Relaxed structures: Pnma FeB(210) on P-6m2 WC(10-10)

1 cell of FeB(210) on 4 of WC(10-10), with [001] along [1-213]; the film is strained by +2.1% and −0.9% in the plane and −0.7% along its normal. The learned potential PET-MAD placed the film on the substrate, for up to three pairs of terminations. DFT then relaxed up to 6 Å on each side of the interface, with the rest of the substrate held and the rest of the film rigid, and the same atoms of each slab alone.

The strained slab of Pnma FeB(210) alone (24 B and 24 Fe atoms), relaxed in r2SCAN+rVV10:
48
Lattice="2.8329 2.9049 0 -5.6658 5.8098 0 0 0 24" pbc="T T F"
B -0.524 1.247 6.707
B -1.177 6.363 6.703
Fe 0.234 4.803 6.972
Fe -4.668 5.589 6.96
B -0.782 2.926 7.14
Fe 1.253 2.361 7.244
B -2.831 6.635 7.151
Fe -2.274 4.554 7.252
B -1.964 2.893 8.617
B -2.802 7.828 8.624
Fe -0.493 1.297 8.836
Fe -1.249 6.325 8.84
Fe -0.215 3.906 9.202
Fe -3.789 6.04 9.209
B 1.309 2.362 9.38
B -2.285 4.474 9.379
B 1.394 3.604 10.649
B -3.513 4.39 10.652
Fe -2.02 2.822 10.773
Fe -2.742 7.878 10.779
Fe 0.367 1.772 11.222
Fe -1.723 5.438 11.222
B -0.201 3.903 11.363
B -3.801 6.02 11.363
B -0.115 5.145 12.637
B -5.013 5.932 12.637
Fe 1.408 3.609 12.778
Fe -3.515 4.371 12.778
Fe -1.138 3.316 13.206
Fe -3.229 6.982 13.206
B 0.36 1.754 13.346
B -1.706 5.446 13.346
B -0.852 1.666 14.621
B -1.62 6.689 14.621
Fe -0.097 5.153 14.761
Fe -5.02 5.914 14.761
Fe 0.932 2.715 15.189
Fe -2.643 4.859 15.189
B -1.145 3.297 15.329
B -3.211 6.989 15.329
B -2.357 3.209 16.604
B -3.125 8.232 16.604
Fe -0.86 1.648 16.744
Fe -1.602 6.696 16.744
Fe -0.573 4.259 17.172
Fe -4.148 6.402 17.172
B 0.95 2.723 17.312
B -2.651 4.841 17.312
